Relaxed point defects in Mg3AsN (P63/mmc)

Each is one defect in a periodic cell, named by the atoms that it adds and removes. Nearby atoms may have rearranged, and its site needn't be the most stable one. Unless it was free, the lattice is the bulk crystal's, which may come from another functional.

One N vacancy (As18Mg54N17, net moment 1 μB), relaxed in r2SCAN:
89
Lattice="-8.9499 -5.1672 0 8.9499 -5.1672 0 0 0 14.7778" pbc="T T T"
As 0 -6.89 1.059
Mg -1.471 -9.467 1.202
Mg 1.471 -9.467 1.202
Mg -2.968 -6.875 1.202
Mg 2.968 -6.875 1.202
Mg -1.497 -4.327 1.202
Mg 1.497 -4.327 1.202
Mg -4.458 -4.316 1.252
Mg 4.458 -4.316 1.252
Mg 0 -1.703 1.252
As -2.983 -1.722 1.378
As 2.983 -1.722 1.378
N -2.96 -8.599 2.277
N 2.96 -8.599 2.277
N 0 -3.471 2.277
As 0 -10.33 3.691
Mg -4.34 -7.778 3.697
Mg -1.544 -7.781 3.699
Mg 1.544 -7.781 3.699
Mg 4.34 -7.778 3.697
As -2.979 -5.17 3.691
As 2.979 -5.17 3.691
Mg 0 -5.107 3.699
Mg -6.01 -5.037 3.697
Mg 6.01 -5.037 3.697
Mg -1.401 -2.686 3.697
Mg 1.401 -2.686 3.697
N -2.962 -8.6 5.111
N 2.962 -8.6 5.111
N 0 -3.469 5.111
As -2.983 -1.722 6.002
As 2.983 -1.722 6.002
Mg -1.472 -9.468 6.189
Mg 1.472 -9.468 6.189
Mg -2.969 -6.876 6.189
Mg 2.969 -6.876 6.189
Mg -4.464 -4.313 6.156
Mg -1.496 -4.326 6.189
Mg 1.496 -4.326 6.189
Mg 4.464 -4.313 6.156
Mg 0 -1.709 6.156
As 0 -6.89 6.268
N -2.991 -5.163 7.399
N 2.991 -5.163 7.399
N 0 -0.009 7.399
Mg 0 -8.593 8.599
Mg -7.469 -6.015 8.612
Mg -4.458 -6.026 8.612
Mg -1.475 -6.038 8.599
Mg 1.475 -6.038 8.599
Mg 4.458 -6.026 8.612
Mg 7.469 -6.015 8.612
Mg -2.977 -3.46 8.612
Mg 2.977 -3.46 8.612
As -5.958 -3.45 8.794
As 5.958 -3.45 8.794
As 0 -3.434 8.794
N -2.983 -1.722 9.675
N 2.983 -1.722 9.675
N 0 -6.89 9.797
Mg -1.462 -7.734 11.031
Mg 1.462 -7.734 11.031
Mg 0 -5.201 11.031
As 0 -10.31 11.105
Mg -5.95 -5.286 11.086
Mg 5.95 -5.286 11.086
As -2.962 -5.179 11.105
As 2.962 -5.179 11.105
Mg -4.364 -2.539 11.086
Mg -1.586 -2.51 11.086
Mg 1.586 -2.51 11.086
Mg 4.364 -2.539 11.086
N -2.983 -1.722 12.499
N 2.983 -1.722 12.499
As -2.945 -8.59 13.341
As 2.945 -8.59 13.341
As 0 -3.489 13.341
Mg 0 -8.617 13.558
Mg -7.467 -6.016 13.561
Mg -4.46 -6.027 13.561
Mg -1.496 -6.026 13.558
Mg 1.496 -6.026 13.558
Mg 4.46 -6.027 13.561
Mg 7.467 -6.016 13.561
Mg -2.977 -3.458 13.561
Mg 2.977 -3.458 13.561
N -3.001 -5.157 14.772
N 3.001 -5.157 14.772
N 0 -0.02 14.772
